Relaxed surfaces of K2SiAs2 (Ibam)

Miller indices refer to the conventional cell with roughly a = 7.0 Å, b = 13.3 Å, c = 6.4 Å. A slab's termination, or an adsorbate's site, needn't be the most stable one. Unless it was free, the lattice is the bulk crystal's, which may come from another functional.

A (010) slab with O added as an adsorbate (8 As, 8 K, 1 O and 4 Si atoms), relaxed in r2SCAN+rVV10 with the first 12 atoms held:
21
Lattice="6.3233 0 0 0 6.9322 0 0 0 25.9668" pbc="T T F"
K 3.162 1.23 6.529
K 0 5.703 6.529
As 0 2.291 7.089
As 3.162 4.641 7.089
Si 1.581 3.466 8.432
Si 4.742 3.466 8.432
As 3.162 2.288 9.76
As 0 4.644 9.76
K 0 1.133 10.329
K 3.162 5.799 10.329
K 3.162 2.333 13.138
K 0 4.599 13.138
As 0.127 1.234 13.811
As 3.19 5.872 13.828
Si 4.858 0.073 15.068
Si 1.471 6.787 15.155
As 3.655 1.704 16.274
As 6.237 5.446 16.255
O 2.172 0.54 16.524
K 0.327 2.228 17.174
K 3.223 5.011 17.166

A (010) slab with O added as an adsorbate (8 As, 8 K, 1 O and 4 Si atoms), relaxed in r2SCAN+rVV10 with the first 12 atoms held:
21
Lattice="6.3233 0 0 0 6.9322 0 0 0 25.9668" pbc="T T F"
K 3.162 1.23 6.529
K 0 5.703 6.529
As 0 2.291 7.089
As 3.162 4.641 7.089
Si 1.581 3.466 8.432
Si 4.742 3.466 8.432
As 3.162 2.288 9.76
As 0 4.644 9.76
K 0 1.133 10.329
K 3.162 5.799 10.329
K 3.162 2.333 13.138
K 0 4.599 13.138
As 6.312 1.105 13.811
As 3.174 5.8 13.815
Si 1.521 6.846 15.143
Si 4.81 6.849 15.183
As 3.139 1.473 16.084
As 0.016 5.618 16.511
K 3.171 4.57 17.161
K 0.134 2.017 17.451
O 2.985 1.986 17.744

A (010) slab (8 As, 8 K and 4 Si atoms), relaxed in r2SCAN+rVV10 with the first 12 atoms held:
20
Lattice="6.3233 0 0 0 6.9322 0 0 0 25.9668" pbc="T T F"
K 3.162 1.23 6.529
K 0 5.703 6.529
As 0 2.291 7.089
As 3.162 4.641 7.089
Si 1.581 3.466 8.432
Si 4.742 3.466 8.432
As 3.162 2.288 9.76
As 0 4.644 9.76
K 0 1.133 10.329
K 3.162 5.799 10.329
K 3.162 2.333 13.138
K 0 4.599 13.138
As 0.006 1.176 13.707
As 3.168 5.754 13.706
Si 4.748 -0.001 15.036
Si 1.587 6.931 15.036
As 3.168 1.173 16.38
As 0.007 5.755 16.378
K 0.007 2.235 16.938
K 3.169 4.694 16.938
